Relaxed point defects in NaCuSe2 (P21/c)

Each is one defect in a periodic cell, named by the atoms that it adds and removes. Nearby atoms may have rearranged, and its site needn't be the most stable one. Unless it was free, the lattice is the bulk crystal's, which may come from another functional.

Se in place of one Na atom (Cu16Na15Se33, charge +1), loosely relaxed in r2SCAN:
64
Lattice="-10.8333 0 0.6727 -5.4167 10.8454 0.3363 1.779 0 -12.9357" pbc="T T T"
Na -4.879 4.465 -11.763
Na -4.8 9.767 -11.758
Na -10.075 4.294 -11.39
Na -10.098 9.697 -11.392
Se -2.104 5.536 -11.057
Se -3.497 1.488 -10.814
Se -9.079 1.59 -10.492
Se -3.865 7.189 -10.542
Se -8.893 7.002 -10.35
Se -12.77 10.77 -10.18
Se -7.37 5.088 -10.144
Se -7.089 10.728 -9.967
Cu -2.766 3.581 -9.843
Cu -5.379 0.788 -9.428
Cu -10.974 6.351 -9.287
Cu 0.159 0.93 -9.191
Cu -5.483 6.168 -9.077
Cu -7.991 8.785 -8.931
Cu -8.206 3.241 -8.756
Cu -13.56 8.989 -8.756
Se -0.994 2.881 -8.47
Se -4.349 4.276 -8.178
Se -10.111 4.535 -7.998
Se -6.06 2.525 -7.909
Se -9.914 9.759 -7.863
Se -4.211 9.894 -7.83
Se -6.176 7.937 -7.686
Se -11.636 8.03 -7.714
Se -8.807 1.506 -7.103
Na -3.366 1.534 -6.926
Na -3.425 6.917 -6.938
Na -8.876 6.959 -6.635
Na -5.599 3.778 -5.254
Na -5.581 9.275 -5.161
Na -10.801 3.589 -5.139
Na -11.097 9.297 -5.001
Se -2.833 2.842 -4.309
Se -4.582 1.079 -4.158
Se -4.582 6.475 -4.147
Se -8.33 8.253 -4.011
Se -8.264 2.812 -3.922
Se -10.057 6.48 -3.859
Se -9.993 1.081 -3.728
Se -13.674 8.236 -3.619
Cu -0.957 1.974 -3.114
Cu -3.616 4.638 -2.936
Cu -6.41 7.384 -2.873
Cu -6.364 1.951 -2.778
Cu -9.069 4.663 -2.659
Cu -9.052 10.067 -2.639
Cu -11.781 7.376 -2.428
Cu -14.432 10.052 -2.279
Se -1.738 0.118 -1.821
Se -5.417 3.801 -1.569
Se -5.424 9.212 -1.631
Se -7.121 0.097 -1.462
Se -7.167 5.561 -1.521
Se -10.807 3.807 -1.244
Se -10.777 9.203 -1.203
Se -12.553 5.541 -1.088
Na -4.409 6.59 -0.734
Na -4.347 1.106 -0.631
Na -9.76 1.09 -0.328
Na -9.774 6.498 -0.223

Se in place of one Na atom (Cu16Na15Se33, charge -1), loosely relaxed in r2SCAN:
64
Lattice="-10.8333 0 0.6727 -5.4167 10.8454 0.3363 1.779 0 -12.9357" pbc="T T T"
Na -4.712 4.349 -11.69
Na -4.7 9.777 -11.693
Na -10.105 4.314 -11.358
Na -10.142 9.791 -11.415
Se -1.941 5.332 -10.829
Se -3.7 1.612 -10.704
Se -3.696 7.083 -10.688
Se -7.387 5.28 -10.486
Se -7.342 10.707 -10.459
Se -9.129 7.072 -10.356
Se -9.09 1.611 -10.346
Se -12.759 10.705 -10.098
Cu -0.025 0.749 -9.618
Cu -2.692 3.46 -9.545
Cu -5.478 6.177 -9.365
Cu -5.449 0.77 -9.269
Cu -8.13 3.448 -9.112
Cu -8.159 8.889 -9.135
Cu -10.887 6.194 -8.971
Cu -13.573 8.895 -8.74
Se -0.831 2.608 -8.373
Se -4.47 4.346 -8.182
Se -6.249 7.969 -8.009
Se -4.52 9.755 -8.047
Se -6.214 2.608 -7.949
Se -9.927 4.356 -7.811
Se -9.898 9.773 -7.734
Se -11.66 8 -7.61
Na -3.412 1.637 -7.026
Na -3.467 7.027 -7.019
Na -8.919 7.024 -6.668
Se -8.765 1.559 -5.453
Na -5.417 3.943 -5.432
Na -5.713 9.027 -5.367
Na -10.818 3.646 -5.048
Na -11.119 9.345 -4.965
Se -2.829 2.905 -4.327
Se -4.543 1.115 -4.164
Se -7.801 3.227 -4.064
Se -4.588 6.485 -4.125
Se -8.255 8.285 -3.97
Se -10.367 0.67 -3.922
Se -10.033 6.539 -3.888
Se -13.674 8.225 -3.605
Cu -0.933 2.017 -3.198
Cu -3.592 4.669 -2.892
Cu -6.378 7.4 -2.772
Cu -6.251 2 -2.721
Cu -9.055 4.731 -2.701
Cu -9.026 10.112 -2.638
Cu -11.759 7.384 -2.442
Cu -14.451 10.026 -2.237
Se -1.702 0.165 -1.828
Se -7.169 0.179 -1.517
Se -5.323 3.833 -1.45
Se -7.152 5.553 -1.471
Se -5.415 9.197 -1.486
Se -10.731 3.766 -1.309
Se -10.788 9.229 -1.249
Se -12.495 5.534 -1.091
Na -4.342 1.043 -0.526
Na -4.361 6.523 -0.525
Na -9.777 1.095 -0.17
Na -9.771 6.533 -0.188

Se in place of one Na atom (Cu16Na15Se33, charge -3), loosely relaxed in r2SCAN:
64
Lattice="-10.8333 0 0.6727 -5.4167 10.8454 0.3363 1.779 0 -12.9357" pbc="T T T"
Na -4.701 9.721 -11.726
Na -4.705 4.379 -11.6
Na -10.109 4.343 -11.325
Na -10.027 9.77 -11.313
Se -1.985 5.414 -10.927
Se -3.678 1.683 -10.644
Se -9.088 1.587 -10.504
Se -7.32 5.194 -10.477
Se -3.812 7.12 -10.525
Se -9.085 7.051 -10.444
Se -7.265 10.649 -10.4
Se -12.738 10.674 -10.287
Cu 0.034 0.75 -9.635
Cu -2.661 3.552 -9.514
Cu -5.458 0.726 -9.353
Cu -8.145 3.375 -9.15
Cu -5.583 6.026 -9.118
Cu -10.88 6.208 -9.079
Cu -8.082 8.82 -9.106
Cu -13.511 8.925 -8.794
Se -0.777 2.611 -8.407
Se -9.901 4.37 -7.875
Se -4.222 4.456 -7.948
Se -4.11 10.08 -7.918
Se -6.514 2.232 -7.8
Se -6.415 7.786 -7.766
Se -9.876 9.751 -7.812
Se -11.618 7.975 -7.662
Na -3.564 1.778 -7.156
Na -3.58 7.106 -7.157
Na -8.905 6.996 -6.693
Se -7.906 0.696 -6.491
Na -5.655 3.868 -5.495
Na -5.588 9.287 -5.444
Na -10.725 3.578 -5.16
Na -11.285 9.523 -5.157
Se -2.824 2.903 -4.328
Se -4.595 1.159 -4.227
Se -4.643 6.519 -4.155
Se -8.306 8.268 -4.006
Se -10.02 6.473 -3.858
Se -8.255 2.893 -3.758
Se -13.733 8.292 -3.659
Se -9.992 1.142 -3.646
Cu -0.989 2.04 -3.078
Cu -3.661 4.691 -2.967
Cu -6.412 7.404 -2.806
Cu -6.307 1.976 -2.729
Cu -9.064 10.129 -2.729
Cu -11.803 7.407 -2.556
Cu -9.053 4.724 -2.494
Cu -14.447 10.071 -2.225
Se -1.79 0.163 -1.83
Se -5.443 9.234 -1.576
Se -5.36 3.807 -1.522
Se -7.082 0.102 -1.415
Se -7.132 5.606 -1.376
Se -10.77 9.205 -1.313
Se -10.884 3.885 -1.169
Se -12.619 5.65 -1.137
Na -4.414 6.584 -0.527
Na -4.344 1.069 -0.424
Na -9.809 1.12 -0.291
Na -9.826 6.549 -0.175

Se in place of one Cu atom (Cu15Na16Se33, charge +1), loosely relaxed in r2SCAN:
64
Lattice="-10.8333 0 0.6727 -5.4167 10.8454 0.3363 1.779 0 -12.9357" pbc="T T T"
Na -4.697 4.23 -11.846
Na -4.864 9.757 -11.747
Na -10.075 4.202 -11.539
Na -10.222 9.908 -11.255
Se -2.009 5.174 -11.032
Se -3.691 7 -10.86
Se -3.544 1.543 -10.775
Se -7.322 5.253 -10.641
Se -9.09 6.996 -10.553
Se -7.343 10.612 -10.254
Se -9.048 1.579 -10.158
Se -12.949 10.621 -10.19
Cu -2.644 3.365 -9.606
Cu -0.013 0.663 -9.455
Cu -5.427 6.139 -9.475
Cu -10.904 6.068 -9.331
Cu -8.113 3.544 -9.222
Cu -8.194 8.695 -9.127
Cu -13.641 8.804 -8.921
Se -0.744 2.617 -8.313
Se -4.313 4.396 -8.228
Se -4.502 9.588 -8.06
Se -6.269 7.836 -8.027
Se -9.918 4.393 -7.943
Se -11.82 7.695 -7.886
Se -6.357 3.174 -7.73
Se -5.679 0.768 -7.637
Se -9.997 9.196 -7.627
Na -3.168 1.779 -6.958
Na -3.421 6.981 -6.928
Na -8.685 1.356 -6.683
Na -8.741 6.777 -6.503
Na -5.613 9.208 -5.309
Na -10.951 3.828 -4.99
Na -5.548 3.908 -5.047
Na -11.004 9.384 -4.885
Se -2.824 2.887 -4.316
Se -4.543 1.122 -4.063
Se -8.26 2.866 -4.07
Se -4.546 6.603 -4.13
Se -10.005 1.087 -3.907
Se -8.236 8.379 -3.906
Se -9.982 6.617 -3.847
Se -13.63 8.348 -3.621
Cu -0.91 1.987 -3.207
Cu -3.549 4.732 -2.981
Cu -6.393 1.993 -2.833
Cu -6.347 7.478 -2.784
Cu -8.988 4.715 -2.741
Cu -9.037 10.144 -2.487
Cu -11.752 7.478 -2.437
Cu -14.453 10.159 -2.298
Se -1.678 0.225 -1.77
Se -5.385 3.851 -1.689
Se -5.377 9.31 -1.583
Se -7.167 0.218 -1.459
Se -7.1 5.598 -1.549
Se -10.749 3.83 -1.367
Se -12.479 5.582 -1.163
Se -10.835 9.301 -1.154
Na -4.318 6.59 -0.666
Na -4.364 1.183 -0.549
Na -9.726 6.549 -0.333
Na -9.787 1.17 -0.186

Se in place of one Cu atom (Cu15Na16Se33, charge -1), loosely relaxed in r2SCAN:
64
Lattice="-10.8333 0 0.6727 -5.4167 10.8454 0.3363 1.779 0 -12.9357" pbc="T T T"
Na -4.598 4.173 -11.708
Na -4.827 9.67 -11.641
Na -10.056 4.379 -11.527
Na -10.147 9.886 -11.107
Se -1.895 5.205 -10.939
Se -3.653 6.95 -10.785
Se -8.97 6.998 -10.572
Se -9.155 1.595 -10.504
Se -7.165 5.195 -10.52
Se -3.676 1.613 -10.408
Se -7.35 10.741 -10.417
Se -12.847 10.694 -9.89
Cu 0.003 0.74 -9.624
Cu -2.65 3.503 -9.352
Cu -8.14 3.424 -9.296
Cu -10.776 6.126 -9.251
Cu -8.033 8.74 -9.252
Cu -5.343 6.015 -9.219
Cu -13.536 8.676 -8.804
Se -0.706 2.61 -8.281
Se -4.447 9.714 -8.062
Se -6.377 2.529 -7.972
Se -6.176 7.92 -8.028
Se -7.05 0.302 -7.912
Se -9.839 4.376 -7.923
Se -4.047 4.625 -7.786
Se -11.555 7.821 -7.785
Se -9.585 9.268 -7.55
Na -3.78 1.487 -7.391
Na -3.274 7.129 -6.903
Na -9.023 1.754 -6.553
Na -8.629 6.783 -6.56
Na -5.523 3.86 -5.414
Na -5.655 9.209 -5.35
Na -11.164 3.898 -4.977
Na -10.952 9.204 -5.009
Se -2.898 2.826 -4.401
Se -4.648 1.061 -4.243
Se -4.618 6.618 -4.084
Se -8.292 2.859 -3.976
Se -9.958 6.598 -3.857
Se -10.044 1.09 -3.786
Se -8.195 8.345 -3.811
Se -13.697 8.373 -3.579
Cu -1.029 2.008 -3.196
Cu -3.627 4.673 -3.067
Cu -6.377 1.95 -2.841
Cu -9.003 4.719 -2.686
Cu -6.338 7.464 -2.615
Cu -9.087 10.172 -2.563
Cu -11.762 7.484 -2.493
Cu -14.493 10.148 -2.178
Se -1.792 0.254 -1.77
Se -5.364 3.776 -1.658
Se -7.157 0.198 -1.37
Se -10.832 3.87 -1.36
Se -7.108 5.523 -1.441
Se -5.409 9.336 -1.4
Se -12.563 5.604 -1.244
Se -10.838 9.281 -1.178
Na -4.309 6.472 -0.585
Na -4.42 1.165 -0.36
Na -9.875 1.267 -0.33
Na -9.723 6.535 -0.301

Se in place of one Cu atom (Cu15Na16Se33, charge -3), loosely relaxed in r2SCAN:
64
Lattice="-10.8333 0 0.6727 -5.4167 10.8454 0.3363 1.779 0 -12.9357" pbc="T T T"
Na -1.833 2.335 -12.195
Na -4.749 10.014 -11.564
Na -10.168 4.723 -11.503
Na -9.943 9.903 -11.516
Na -4.872 4.077 -11.407
Se -9.913 2.098 -10.807
Se -1.939 5.06 -10.791
Se -3.785 6.773 -10.755
Se -12.7 10.086 -10.765
Se -7.417 5.435 -10.455
Se -9.21 7.184 -10.329
Se -7.485 10.706 -10.333
Se -3.88 1.517 -10.211
Cu -0.133 0.89 -9.678
Cu -8.447 3.486 -9.496
Cu -2.755 3.416 -9.176
Cu -5.51 6.111 -9.131
Cu -10.903 6.09 -8.975
Cu -13.484 8.513 -8.984
Cu -8.17 8.855 -8.959
Se -7.112 0.107 -8.884
Se -6.532 2.398 -8.699
Se -4.306 9.87 -8.408
Se -0.8 2.569 -8.089
Se -6.167 8.062 -7.882
Se -9.9 4.319 -7.715
Se -4.351 4.518 -7.742
Se -11.706 7.78 -7.541
Na -4.111 1.433 -7.325
Se -9.773 9.283 -7.262
Na -3.451 7.057 -6.996
Na -8.842 1.663 -6.858
Na -8.627 6.779 -6.624
Na -5.567 9.26 -5.336
Na -5.433 3.91 -5.241
Na -11.002 3.821 -4.9
Na -10.969 9.162 -4.741
Se -4.468 1.128 -4.335
Se -2.739 2.883 -4.264
Se -8.123 2.841 -4.117
Se -4.555 6.466 -3.989
Se -9.938 1.054 -3.911
Se -9.853 6.518 -3.898
Se -8.069 8.263 -3.859
Se -13.687 8.222 -3.658
Cu -0.835 1.941 -3.162
Cu -6.254 1.937 -2.92
Cu -3.551 4.608 -2.83
Cu -8.867 4.655 -2.748
Cu -8.91 10.161 -2.705
Cu -6.292 7.345 -2.596
Cu -11.692 7.382 -2.564
Cu -14.401 10.108 -2.33
Se -1.651 0.14 -1.809
Se -7.045 0.129 -1.585
Se -5.289 9.257 -1.553
Se -5.311 3.659 -1.507
Se -10.656 3.826 -1.396
Se -7.057 5.44 -1.367
Se -10.724 9.25 -1.409
Se -12.415 5.574 -1.2
Na -4.328 6.508 -0.439
Na -9.684 6.612 -0.207
Na -9.936 1.309 0.047

Se in place of one Cu atom (Cu15Na16Se33, charge -2, atomic moments summing to 0.8 μB), loosely relaxed in r2SCAN:
64
Lattice="-10.8333 0 0.6727 -5.4167 10.8454 0.3363 1.779 0 -12.9357" pbc="T T T"
Na -1.821 2.296 -12.277
Na -4.716 10.041 -11.58
Na -4.832 4.121 -11.498
Na -10.191 4.713 -11.537
Na -9.908 9.885 -11.537
Se -9.917 2.093 -10.787
Se -1.95 5.095 -10.781
Se -3.746 6.831 -10.724
Se -12.634 10.153 -10.715
Se -7.421 5.444 -10.517
Se -9.194 7.169 -10.348
Se -7.516 10.737 -10.257
Se -3.819 1.588 -10.222
Cu -0.127 0.902 -9.65
Cu -8.454 3.505 -9.527
Cu -5.517 6.134 -9.183
Cu -2.737 3.47 -9.141
Cu -10.879 6.085 -8.985
Cu -13.504 8.61 -8.957
Cu -8.178 8.836 -8.947
Se -7.074 0.098 -8.826
Se -6.62 2.429 -8.554
Se -4.364 9.861 -8.377
Se -0.781 2.627 -8.063
Se -4.501 4.436 -7.851
Se -6.182 8.045 -7.9
Se -9.878 4.339 -7.72
Se -11.715 7.765 -7.563
Na -4.124 1.36 -7.352
Se -9.8 9.239 -7.258
Na -3.47 6.994 -6.998
Na -8.875 1.634 -6.766
Na -8.625 6.772 -6.563
Na -5.565 9.224 -5.306
Na -5.449 3.872 -5.236
Na -10.955 3.824 -4.845
Na -10.976 9.165 -4.719
Se -4.473 1.112 -4.347
Se -2.742 2.868 -4.316
Se -8.124 2.84 -4.083
Se -4.548 6.46 -4.047
Se -9.924 1.052 -3.9
Se -9.842 6.515 -3.861
Se -8.076 8.25 -3.854
Se -13.679 8.227 -3.667
Cu -0.848 1.931 -3.184
Cu -6.244 1.921 -2.917
Cu -3.545 4.6 -2.883
Cu -8.855 4.646 -2.703
Cu -8.916 10.157 -2.705
Cu -6.27 7.338 -2.62
Cu -11.7 7.387 -2.556
Cu -14.391 10.1 -2.321
Se -1.652 0.133 -1.82
Se -7.042 0.128 -1.571
Se -5.286 3.659 -1.538
Se -5.285 9.254 -1.55
Se -10.678 3.818 -1.401
Se -7.021 5.438 -1.357
Se -10.723 9.251 -1.399
Se -12.433 5.568 -1.222
Na -4.323 6.521 -0.458
Na -9.698 6.597 -0.273
Na -9.941 1.315 0.037
